Relaxed structures from a DFT study of an adlayer of Cp on Ir(211)

They can include metastable forms and reference structures, such as a clean host or a free molecule. Learned potentials proposed many of the starting structures, and made any amorphous part.

A slab (C15H15Ir120), relaxed in rev-vdW-DF2 with the first 60 atoms held:
150
Lattice="13.643 0 0 -2.7286 13.3674 0 0 0 27.5" pbc="T T F"
Ir 6.822 0 6
Ir -0.273 1.337 6
Ir 6.276 2.674 6
Ir -0.819 4.01 6
Ir 5.73 5.347 6
Ir -1.364 6.684 6
Ir 5.184 8.02 6
Ir -1.91 9.357 6
Ir 4.639 10.694 6
Ir -2.456 12.031 6
Ir 2.183 0.446 6.788
Ir 8.732 1.782 6.788
Ir 1.637 3.119 6.788
Ir 8.186 4.456 6.788
Ir 1.091 5.792 6.788
Ir 7.64 7.129 6.788
Ir 0.546 8.466 6.788
Ir 7.094 9.803 6.788
Ir 0 11.139 6.788
Ir 6.549 12.476 6.788
Ir 11.187 0.891 7.575
Ir 4.093 2.228 7.575
Ir 10.642 3.565 7.575
Ir 3.547 4.901 7.575
Ir 10.096 6.238 7.575
Ir 3.002 7.575 7.575
Ir 9.55 8.912 7.575
Ir 2.456 10.248 7.575
Ir 9.004 11.585 7.575
Ir 1.91 12.922 7.575
Ir 0 0 8.363
Ir 6.549 1.337 8.363
Ir -0.546 2.674 8.363
Ir 6.003 4.01 8.363
Ir -1.091 5.347 8.363
Ir 5.457 6.684 8.363
Ir -1.637 8.02 8.363
Ir 4.912 9.357 8.363
Ir -2.183 10.694 8.363
Ir 4.366 12.031 8.363
Ir 9.004 0.446 9.151
Ir 1.91 1.782 9.151
Ir 8.459 3.119 9.151
Ir 1.364 4.456 9.151
Ir 7.913 5.792 9.151
Ir 0.819 7.129 9.151
Ir 7.367 8.466 9.151
Ir 0.273 9.803 9.151
Ir 6.822 11.139 9.151
Ir -0.273 12.476 9.151
Ir 4.366 0.891 9.938
Ir 10.914 2.228 9.938
Ir 3.82 3.565 9.938
Ir 10.369 4.901 9.938
Ir 3.274 6.238 9.938
Ir 9.823 7.575 9.938
Ir 2.729 8.912 9.938
Ir 9.277 10.248 9.938
Ir 2.183 11.585 9.938
Ir 8.732 12.922 9.938
Ir 13.341 1.332 10.726
Ir 6.254 2.666 10.722
Ir 12.797 3.999 10.717
Ir 5.706 5.344 10.717
Ir 12.252 6.682 10.724
Ir 5.16 8.015 10.719
Ir 11.707 9.357 10.723
Ir 4.613 10.694 10.729
Ir 11.162 12.022 10.725
Ir 4.073 13.363 10.723
Ir 1.608 3.112 11.447
Ir 2.155 0.431 11.451
Ir 8.706 1.769 11.48
Ir 8.163 4.444 11.458
Ir 1.058 5.793 11.454
Ir 7.615 7.123 11.45
Ir 0.514 8.474 11.486
Ir 7.074 9.803 11.452
Ir -0.028 11.123 11.481
Ir 6.525 12.482 11.474
Ir 11.182 0.9 12.284
Ir 4.099 2.22 12.254
Ir 10.645 3.566 12.317
Ir 3.545 4.912 12.25
Ir 10.1 6.234 12.278
Ir 3.002 7.601 12.276
Ir 9.555 8.884 12.295
Ir 2.458 10.25 12.285
Ir 9.01 11.604 12.283
Ir 1.923 12.904 12.283
Ir -0.004 0.011 13.131
Ir 6.538 1.328 13.136
Ir -0.543 2.672 13.138
Ir 5.99 4.015 13.142
Ir -1.09 5.335 13.106
Ir 5.443 6.694 13.148
Ir -1.634 8.026 13.098
Ir 4.906 9.358 13.125
Ir 11.455 10.698 13.145
Ir 4.368 12.027 13.13
Ir 1.883 1.788 13.777
Ir 8.409 3.14 13.763
Ir 1.34 4.443 13.777
Ir 7.847 5.794 13.75
Ir 0.805 7.083 13.762
Ir 7.339 8.46 13.772
Ir 6.792 11.099 13.756
Ir -0.311 12.511 13.765
Ir 8.942 0.423 13.899
Ir 0.224 9.799 13.912
Ir 4.258 0.921 14.498
Ir 3.724 3.548 14.494
Ir 3.188 6.173 14.495
Ir 9.17 10.23 14.494
Ir 10.813 2.22 14.556
Ir 10.293 4.924 14.558
Ir 9.764 7.609 14.639
Ir 2.653 8.853 14.56
Ir 2.095 11.616 14.559
Ir 8.653 12.862 14.559
C 9.129 0.44 16.081
C 0.427 9.852 16.098
H -1.289 7.54 16.171
C 11.375 7.082 16.282
C 9.728 1.783 16.367
C 11.169 5.621 16.375
C 1.52 8.863 16.39
C 1.055 11.184 16.389
C 7.51 12.843 16.384
H 8.127 0.225 16.473
H -0.572 9.667 16.512
C 9.746 5.425 16.591
C 9.138 6.784 16.643
C 2.752 9.566 16.65
C 11.451 0.203 16.659
C 11.134 1.642 16.654
H 9.106 2.611 16.703
H 11.968 4.956 16.708
C 10.189 7.767 16.721
C 2.462 11.01 16.651
H 7.308 11.832 16.74
H 0.465 12.027 16.75
H 1.307 7.858 16.756
H 8.105 6.965 16.935
H 9.304 4.597 17.145
H 10.127 8.779 17.116
H 11.749 2.377 17.176
H 3.621 9.14 17.152
H 3.097 11.736 17.159
H 9.599 13.164 17.165

A slab (C15H15Ir120), relaxed in rev-vdW-DF2 with the first 60 atoms held:
150
Lattice="13.643 0 0 -2.7286 13.3674 0 0 0 27.5" pbc="T T F"
Ir 6.822 0 6
Ir -0.273 1.337 6
Ir 6.276 2.674 6
Ir -0.819 4.01 6
Ir 5.73 5.347 6
Ir -1.364 6.684 6
Ir 5.184 8.02 6
Ir -1.91 9.357 6
Ir 4.639 10.694 6
Ir -2.456 12.031 6
Ir 2.183 0.446 6.788
Ir 8.732 1.782 6.788
Ir 1.637 3.119 6.788
Ir 8.186 4.456 6.788
Ir 1.091 5.792 6.788
Ir 7.64 7.129 6.788
Ir 0.546 8.466 6.788
Ir 7.094 9.803 6.788
Ir 0 11.139 6.788
Ir 6.549 12.476 6.788
Ir 11.187 0.891 7.575
Ir 4.093 2.228 7.575
Ir 10.642 3.565 7.575
Ir 3.547 4.901 7.575
Ir 10.096 6.238 7.575
Ir 3.002 7.575 7.575
Ir 9.55 8.912 7.575
Ir 2.456 10.248 7.575
Ir 9.004 11.585 7.575
Ir 1.91 12.922 7.575
Ir 0 0 8.363
Ir 6.549 1.337 8.363
Ir -0.546 2.674 8.363
Ir 6.003 4.01 8.363
Ir -1.091 5.347 8.363
Ir 5.457 6.684 8.363
Ir -1.637 8.02 8.363
Ir 4.912 9.357 8.363
Ir -2.183 10.694 8.363
Ir 4.366 12.031 8.363
Ir 9.004 0.446 9.151
Ir 1.91 1.782 9.151
Ir 8.459 3.119 9.151
Ir 1.364 4.456 9.151
Ir 7.913 5.792 9.151
Ir 0.819 7.129 9.151
Ir 7.367 8.466 9.151
Ir 0.273 9.803 9.151
Ir 6.822 11.139 9.151
Ir -0.273 12.476 9.151
Ir 4.366 0.891 9.938
Ir 10.914 2.228 9.938
Ir 3.82 3.565 9.938
Ir 10.369 4.901 9.938
Ir 3.274 6.238 9.938
Ir 9.823 7.575 9.938
Ir 2.729 8.912 9.938
Ir 9.277 10.248 9.938
Ir 2.183 11.585 9.938
Ir 8.732 12.922 9.938
Ir 6.79 0.006 10.723
Ir 13.346 1.338 10.724
Ir 6.254 2.672 10.724
Ir 12.804 4.006 10.728
Ir 5.703 5.338 10.732
Ir 12.257 6.676 10.727
Ir 5.157 8.011 10.718
Ir 11.708 9.353 10.718
Ir 4.61 10.685 10.716
Ir 11.162 12.026 10.715
Ir 7.061 9.794 11.447
Ir 2.155 0.446 11.455
Ir 8.699 1.789 11.481
Ir 1.616 3.127 11.474
Ir 8.165 4.44 11.478
Ir 1.076 5.78 11.478
Ir 7.614 7.114 11.452
Ir 0.521 8.452 11.458
Ir -0.027 11.132 11.451
Ir 6.511 12.479 11.459
Ir 9.003 11.598 12.247
Ir 11.192 0.916 12.282
Ir 4.1 2.247 12.283
Ir 10.644 3.567 12.288
Ir 3.545 4.91 12.289
Ir 10.11 6.219 12.285
Ir 3.005 7.576 12.32
Ir 9.552 8.902 12.25
Ir 2.457 10.245 12.274
Ir 1.914 12.893 12.292
Ir 13.626 0.001 13.133
Ir 6.543 1.342 13.148
Ir -0.546 2.678 13.13
Ir 6.006 4.016 13.132
Ir -1.089 5.344 13.127
Ir 5.457 6.688 13.137
Ir 11.997 8.022 13.144
Ir 4.914 9.353 13.108
Ir 11.444 10.699 13.143
Ir 4.365 12.029 13.095
Ir 8.986 0.403 13.764
Ir 1.876 1.741 13.758
Ir 7.878 5.829 13.763
Ir 0.774 7.152 13.765
Ir 7.338 8.471 13.776
Ir 0.208 9.806 13.75
Ir 6.802 11.124 13.775
Ir -0.307 12.47 13.771
Ir 8.405 3.109 13.908
Ir 1.302 4.434 13.905
Ir 4.255 0.873 14.491
Ir 9.719 7.605 14.497
Ir 9.177 10.229 14.493
Ir 8.644 12.854 14.495
Ir 10.839 2.17 14.562
Ir 3.742 3.503 14.564
Ir 10.276 4.928 14.563
Ir 3.177 6.232 14.56
Ir 2.66 8.94 14.559
Ir 2.122 11.619 14.633
C 8.602 3.15 16.093
C 1.491 4.454 16.084
H 4.687 11.626 16.182
C 3.717 11.141 16.28
C 9.699 2.168 16.387
C 2.597 3.485 16.387
C 9.222 4.485 16.388
C 2.093 5.795 16.37
C 3.543 9.673 16.366
H 7.599 2.943 16.486
H 0.49 4.239 16.479
C 2.126 9.443 16.59
C 1.488 10.788 16.64
H 9.484 1.161 16.747
H 2.391 2.476 16.743
C 10.925 2.876 16.654
C 3.812 4.209 16.663
C 10.628 4.319 16.656
H 8.626 5.327 16.742
C 3.499 5.65 16.658
H 1.474 6.625 16.708
H 4.358 9.024 16.692
C 2.515 11.793 16.722
H 0.448 10.946 16.923
H 2.427 12.804 17.115
H 11.791 2.452 17.165
H 4.682 3.8 17.177
H 11.255 5.05 17.168
H 4.114 6.383 17.181
H 1.709 8.608 17.153

A slab (C20H20Ir120), relaxed in rev-vdW-DF2 with the first 60 atoms held:
160
Lattice="13.643 0 0 -2.7286 13.3674 0 0 0 27.5" pbc="T T F"
Ir 6.822 0 6
Ir -0.273 1.337 6
Ir 6.276 2.674 6
Ir -0.819 4.01 6
Ir 5.73 5.347 6
Ir -1.364 6.684 6
Ir 5.184 8.02 6
Ir -1.91 9.357 6
Ir 4.639 10.694 6
Ir -2.456 12.031 6
Ir 2.183 0.446 6.788
Ir 8.732 1.782 6.788
Ir 1.637 3.119 6.788
Ir 8.186 4.456 6.788
Ir 1.091 5.792 6.788
Ir 7.64 7.129 6.788
Ir 0.546 8.466 6.788
Ir 7.094 9.803 6.788
Ir 0 11.139 6.788
Ir 6.549 12.476 6.788
Ir 11.187 0.891 7.575
Ir 4.093 2.228 7.575
Ir 10.642 3.565 7.575
Ir 3.547 4.901 7.575
Ir 10.096 6.238 7.575
Ir 3.002 7.575 7.575
Ir 9.55 8.912 7.575
Ir 2.456 10.248 7.575
Ir 9.004 11.585 7.575
Ir 1.91 12.922 7.575
Ir 0 0 8.363
Ir 6.549 1.337 8.363
Ir -0.546 2.674 8.363
Ir 6.003 4.01 8.363
Ir -1.091 5.347 8.363
Ir 5.457 6.684 8.363
Ir -1.637 8.02 8.363
Ir 4.912 9.357 8.363
Ir -2.183 10.694 8.363
Ir 4.366 12.031 8.363
Ir 9.004 0.446 9.151
Ir 1.91 1.782 9.151
Ir 8.459 3.119 9.151
Ir 1.364 4.456 9.151
Ir 7.913 5.792 9.151
Ir 0.819 7.129 9.151
Ir 7.367 8.466 9.151
Ir 0.273 9.803 9.151
Ir 6.822 11.139 9.151
Ir -0.273 12.476 9.151
Ir 4.366 0.891 9.938
Ir 10.914 2.228 9.938
Ir 3.82 3.565 9.938
Ir 10.369 4.901 9.938
Ir 3.274 6.238 9.938
Ir 9.823 7.575 9.938
Ir 2.729 8.912 9.938
Ir 9.277 10.248 9.938
Ir 2.183 11.585 9.938
Ir 8.732 12.922 9.938
Ir 13.343 1.325 10.716
Ir 6.245 2.675 10.716
Ir 12.798 4.009 10.72
Ir 5.702 5.343 10.717
Ir 12.253 6.684 10.72
Ir 5.157 8.021 10.729
Ir 11.71 9.35 10.724
Ir 4.619 10.685 10.72
Ir 11.16 12.027 10.726
Ir 4.069 13.356 10.722
Ir 2.163 0.438 11.449
Ir 8.707 1.771 11.461
Ir 1.61 3.117 11.454
Ir 8.158 4.449 11.45
Ir 1.06 5.801 11.483
Ir 7.617 7.129 11.452
Ir 0.522 8.454 11.481
Ir 7.071 9.81 11.476
Ir -0.017 11.128 11.455
Ir 6.53 12.463 11.478
Ir 11.192 0.893 12.314
Ir 4.094 2.199 12.289
Ir 10.648 3.561 12.276
Ir 3.549 4.922 12.273
Ir 10.1 6.212 12.293
Ir 3 7.584 12.283
Ir 9.557 8.931 12.281
Ir 2.462 10.254 12.321
Ir 9 11.593 12.283
Ir 1.916 12.919 12.278
Ir 0.003 0.006 13.141
Ir 6.552 1.348 13.095
Ir 13.095 2.666 13.097
Ir -1.093 5.353 13.094
Ir 5.451 6.684 13.121
Ir 11.999 8.024 13.141
Ir 4.915 9.355 13.133
Ir -2.18 10.706 13.134
Ir 4.369 12.025 13.103
Ir 5.994 4.021 13.151
Ir 8.97 0.467 13.762
Ir 1.883 1.781 13.773
Ir 8.402 3.124 13.752
Ir 1.339 4.416 13.756
Ir 7.884 5.788 13.773
Ir 7.338 8.428 13.756
Ir 0.231 9.824 13.766
Ir -0.327 12.481 13.754
Ir 0.762 7.115 13.909
Ir 6.762 11.118 13.908
Ir 3.716 3.551 14.487
Ir 9.717 7.557 14.492
Ir 4.317 0.934 14.635
Ir 10.848 2.251 14.56
Ir 10.31 4.937 14.641
Ir 3.198 6.179 14.558
Ir 2.64 8.911 14.556
Ir 9.207 10.189 14.556
Ir 2.12 11.614 14.566
Ir 8.637 12.916 14.557
C 0.963 7.15 16.091
C 6.967 11.133 16.087
H 6.881 0.926 16.176
H -0.749 4.901 16.161
C 5.909 0.445 16.284
C 11.921 4.431 16.276
C 11.733 2.967 16.365
C 2.067 6.173 16.387
C 1.579 8.487 16.374
C 8.078 10.167 16.385
C 2.994 12.346 16.374
C 7.569 12.476 16.373
H -0.033 6.96 16.512
H 5.974 10.909 16.497
C 3.677 0.114 16.639
C 10.314 2.752 16.591
C 9.69 4.105 16.644
C 1.574 12.13 16.592
C 4.713 1.111 16.722
H 12.542 2.311 16.694
C 10.729 5.1 16.722
C 3.29 6.889 16.653
C 2.986 8.331 16.651
H 7.876 9.157 16.742
H 0.968 9.32 16.72
C 9.293 10.894 16.654
H 3.794 11.692 16.724
C 8.977 12.333 16.651
H 6.952 13.305 16.719
H 1.862 5.165 16.751
H 2.639 0.282 16.92
H 8.655 4.275 16.936
H 4.634 2.125 17.111
H 10.655 6.111 17.12
H 9.894 1.921 17.16
H 4.163 6.473 17.155
H 3.609 9.06 17.173
H 10.17 10.485 17.157
H 1.148 11.3 17.157
H 9.592 13.068 17.174

A slab (C20H20Ir120), relaxed in rev-vdW-DF2 with the first 60 atoms held:
160
Lattice="13.643 0 0 -2.7286 13.3674 0 0 0 27.5" pbc="T T F"
Ir 6.822 0 6
Ir -0.273 1.337 6
Ir 6.276 2.674 6
Ir -0.819 4.01 6
Ir 5.73 5.347 6
Ir -1.364 6.684 6
Ir 5.184 8.02 6
Ir -1.91 9.357 6
Ir 4.639 10.694 6
Ir -2.456 12.031 6
Ir 2.183 0.446 6.788
Ir 8.732 1.782 6.788
Ir 1.637 3.119 6.788
Ir 8.186 4.456 6.788
Ir 1.091 5.792 6.788
Ir 7.64 7.129 6.788
Ir 0.546 8.466 6.788
Ir 7.094 9.803 6.788
Ir 0 11.139 6.788
Ir 6.549 12.476 6.788
Ir 11.187 0.891 7.575
Ir 4.093 2.228 7.575
Ir 10.642 3.565 7.575
Ir 3.547 4.901 7.575
Ir 10.096 6.238 7.575
Ir 3.002 7.575 7.575
Ir 9.55 8.912 7.575
Ir 2.456 10.248 7.575
Ir 9.004 11.585 7.575
Ir 1.91 12.922 7.575
Ir 0 0 8.363
Ir 6.549 1.337 8.363
Ir -0.546 2.674 8.363
Ir 6.003 4.01 8.363
Ir -1.091 5.347 8.363
Ir 5.457 6.684 8.363
Ir -1.637 8.02 8.363
Ir 4.912 9.357 8.363
Ir -2.183 10.694 8.363
Ir 4.366 12.031 8.363
Ir 9.004 0.446 9.151
Ir 1.91 1.782 9.151
Ir 8.459 3.119 9.151
Ir 1.364 4.456 9.151
Ir 7.913 5.792 9.151
Ir 0.819 7.129 9.151
Ir 7.367 8.466 9.151
Ir 0.273 9.803 9.151
Ir 6.822 11.139 9.151
Ir -0.273 12.476 9.151
Ir 4.366 0.891 9.938
Ir 10.914 2.228 9.938
Ir 3.82 3.565 9.938
Ir 10.369 4.901 9.938
Ir 3.274 6.238 9.938
Ir 9.823 7.575 9.938
Ir 2.729 8.912 9.938
Ir 9.277 10.248 9.938
Ir 2.183 11.585 9.938
Ir 8.732 12.922 9.938
Ir 6.797 -0.001 10.724
Ir 13.341 1.337 10.716
Ir 6.253 2.665 10.72
Ir 12.796 4.005 10.726
Ir 5.705 5.339 10.719
Ir 12.254 6.683 10.724
Ir 5.155 8.021 10.716
Ir 11.71 9.349 10.72
Ir 4.611 10.689 10.726
Ir 11.162 12.022 10.719
Ir 1.616 3.118 11.448
Ir 7.073 9.801 11.448
Ir 2.158 0.438 11.453
Ir 8.702 1.784 11.48
Ir 8.163 4.439 11.483
Ir 1.071 5.794 11.456
Ir 7.616 7.121 11.453
Ir 0.516 8.468 11.48
Ir -0.023 11.122 11.483
Ir 6.528 12.477 11.456
Ir 11.19 0.89 12.315
Ir 4.085 2.254 12.292
Ir 10.641 3.554 12.28
Ir 3.551 4.907 12.279
Ir 10.111 6.22 12.277
Ir 3.004 7.574 12.315
Ir 9.543 8.937 12.292
Ir 2.455 10.237 12.28
Ir 9.008 11.591 12.279
Ir 1.925 12.904 12.277
Ir 13.639 0.007 13.097
Ir 6.542 1.331 13.142
Ir -0.542 2.668 13.14
Ir 6.006 4.004 13.092
Ir -1.087 5.336 13.134
Ir 5.453 6.69 13.097
Ir 11.999 8.014 13.142
Ir 4.915 9.352 13.14
Ir -2.18 10.688 13.092
Ir 4.37 12.02 13.134
Ir 8.97 0.411 13.765
Ir 1.887 1.775 13.773
Ir 1.315 4.43 13.753
Ir 7.875 5.822 13.757
Ir 0.784 7.095 13.765
Ir 7.345 8.459 13.773
Ir 6.772 11.114 13.753
Ir -0.311 12.505 13.757
Ir 8.398 3.111 13.909
Ir 0.212 9.795 13.909
Ir 4.265 0.865 14.492
Ir 9.722 7.549 14.492
Ir 10.829 2.195 14.553
Ir 3.787 3.509 14.641
Ir 10.276 4.925 14.557
Ir 3.219 6.19 14.56
Ir 2.644 8.879 14.553
Ir 9.244 10.193 14.641
Ir 2.09 11.609 14.557
Ir 8.677 12.873 14.56
C 8.598 3.163 16.091
C 0.412 9.846 16.091
H 6.141 4.593 16.166
H -2.045 11.275 16.166
C 5.061 4.628 16.282
C 10.518 11.311 16.282
C 9.688 2.173 16.372
C 9.232 4.492 16.387
C 4.298 5.89 16.376
C 1.502 8.856 16.372
C 1.047 11.176 16.387
C 9.755 12.574 16.376
H 7.607 2.949 16.512
H -0.579 9.633 16.512
C 10.922 2.865 16.647
C 2.889 4.022 16.641
C 2.912 5.511 16.59
C 2.736 9.549 16.647
C 8.345 10.706 16.641
C 8.369 12.195 16.59
H 12.956 0.132 16.711
H 9.45 1.168 16.717
C 4.242 3.532 16.721
C 10.638 4.311 16.652
H 8.651 5.341 16.75
H 4.77 6.816 16.711
H 1.264 7.851 16.718
C 9.698 10.215 16.721
C 2.452 10.995 16.652
H 0.465 12.025 16.75
H 2.01 3.449 16.933
H 7.466 10.133 16.932
H 4.583 2.576 17.115
H 2.181 6.099 17.147
H 10.039 9.259 17.116
H 7.638 12.783 17.147
H 11.782 2.437 17.165
H 11.278 5.035 17.156
H 3.596 9.121 17.165
H 3.092 11.719 17.156

A slab (C20H20Ir120), relaxed in rev-vdW-DF2 with the first 60 atoms held:
160
Lattice="13.643 0 0 -2.7286 13.3674 0 0 0 27.5" pbc="T T F"
Ir 6.822 0 6
Ir -0.273 1.337 6
Ir 6.276 2.674 6
Ir -0.819 4.01 6
Ir 5.73 5.347 6
Ir -1.364 6.684 6
Ir 5.184 8.02 6
Ir -1.91 9.357 6
Ir 4.639 10.694 6
Ir -2.456 12.031 6
Ir 2.183 0.446 6.788
Ir 8.732 1.782 6.788
Ir 1.637 3.119 6.788
Ir 8.186 4.456 6.788
Ir 1.091 5.792 6.788
Ir 7.64 7.129 6.788
Ir 0.546 8.466 6.788
Ir 7.094 9.803 6.788
Ir 0 11.139 6.788
Ir 6.549 12.476 6.788
Ir 11.187 0.891 7.575
Ir 4.093 2.228 7.575
Ir 10.642 3.565 7.575
Ir 3.547 4.901 7.575
Ir 10.096 6.238 7.575
Ir 3.002 7.575 7.575
Ir 9.55 8.912 7.575
Ir 2.456 10.248 7.575
Ir 9.004 11.585 7.575
Ir 1.91 12.922 7.575
Ir 0 0 8.363
Ir 6.549 1.337 8.363
Ir -0.546 2.674 8.363
Ir 6.003 4.01 8.363
Ir -1.091 5.347 8.363
Ir 5.457 6.684 8.363
Ir -1.637 8.02 8.363
Ir 4.912 9.357 8.363
Ir -2.183 10.694 8.363
Ir 4.366 12.031 8.363
Ir 9.004 0.446 9.151
Ir 1.91 1.782 9.151
Ir 8.459 3.119 9.151
Ir 1.364 4.456 9.151
Ir 7.913 5.792 9.151
Ir 0.819 7.129 9.151
Ir 7.367 8.466 9.151
Ir 0.273 9.803 9.151
Ir 6.822 11.139 9.151
Ir -0.273 12.476 9.151
Ir 4.366 0.891 9.938
Ir 10.914 2.228 9.938
Ir 3.82 3.565 9.938
Ir 10.369 4.901 9.938
Ir 3.274 6.238 9.938
Ir 9.823 7.575 9.938
Ir 2.729 8.912 9.938
Ir 9.277 10.248 9.938
Ir 2.183 11.585 9.938
Ir 8.732 12.922 9.938
Ir 6.796 0.001 10.725
Ir 13.348 1.337 10.721
Ir 6.253 2.67 10.728
Ir 12.799 4.002 10.732
Ir 5.707 5.332 10.72
Ir 12.253 6.679 10.719
Ir 5.157 8.014 10.714
Ir 11.703 9.345 10.714
Ir 4.608 10.695 10.717
Ir 11.16 12.034 10.718
Ir 2.158 0.455 11.476
Ir 8.712 1.786 11.477
Ir 1.622 3.108 11.479
Ir 8.168 4.439 11.476
Ir 1.073 5.778 11.456
Ir 7.615 7.118 11.453
Ir 0.517 8.456 11.451
Ir 7.065 9.801 11.455
Ir -0.029 11.139 11.459
Ir 6.523 12.481 11.459
Ir 11.195 0.895 12.323
Ir 4.092 2.235 12.286
Ir 10.644 3.556 12.287
Ir 3.554 4.905 12.322
Ir 10.105 6.222 12.278
Ir 3.003 7.569 12.272
Ir 9.541 8.94 12.285
Ir 2.457 10.219 12.287
Ir 9.008 11.59 12.275
Ir 1.919 12.939 12.278
Ir 0.001 0.006 13.105
Ir 6.551 1.341 13.125
Ir -0.542 2.677 13.132
Ir 6.007 4.008 13.132
Ir -1.088 5.35 13.133
Ir 5.455 6.682 13.097
Ir 4.914 9.354 13.095
Ir 11.459 10.688 13.085
Ir 4.363 12.028 13.15
Ir 11.999 8.023 13.15
Ir 8.973 0.41 13.766
Ir 1.326 4.478 13.767
Ir 7.868 5.82 13.758
Ir 0.759 7.132 13.754
Ir 7.35 8.46 13.771
Ir 0.249 9.798 13.773
Ir 6.773 11.117 13.753
Ir -0.296 12.44 13.756
Ir 1.851 1.761 13.91
Ir 8.394 3.116 13.907
Ir 9.723 7.55 14.488
Ir 2.081 11.568 14.488
Ir 4.293 0.83 14.562
Ir 10.825 2.196 14.563
Ir 3.729 3.559 14.56
Ir 10.278 4.928 14.559
Ir 3.213 6.267 14.561
Ir 2.676 8.949 14.634
Ir 9.241 10.193 14.637
Ir 8.685 12.873 14.564
C 2.054 1.787 16.089
C 8.58 3.176 16.085
H 5.246 8.953 16.16
H -2.031 11.2 16.162
C 4.278 8.469 16.272
C 10.531 11.267 16.273
C 3.16 0.817 16.388
C 9.661 2.179 16.373
C 2.661 3.128 16.374
C 9.22 4.501 16.383
C 4.103 7.001 16.361
C 9.79 12.546 16.364
H 1.057 1.583 16.5
H 7.576 2.983 16.484
C 2.687 6.774 16.592
C 2.051 8.12 16.643
C 8.347 10.709 16.647
C 8.398 12.197 16.594
H 13.004 0.094 16.706
H 9.416 1.173 16.713
C 4.379 1.538 16.657
C 10.898 2.864 16.658
C 4.069 2.98 16.654
H 2.045 3.958 16.716
C 10.622 4.312 16.658
H 8.637 5.352 16.737
H 4.917 6.351 16.687
C 3.079 9.125 16.72
C 9.689 10.192 16.721
H 0.228 13.176 16.75
H 1.013 8.28 16.929
H 7.461 10.153 16.948
H 10.012 9.228 17.112
H 2.995 10.138 17.11
H 5.25 1.124 17.167
H 11.748 2.431 17.187
H 4.684 3.712 17.18
H 11.265 5.033 17.165
H 2.272 5.94 17.16
H 7.69 12.8 17.164
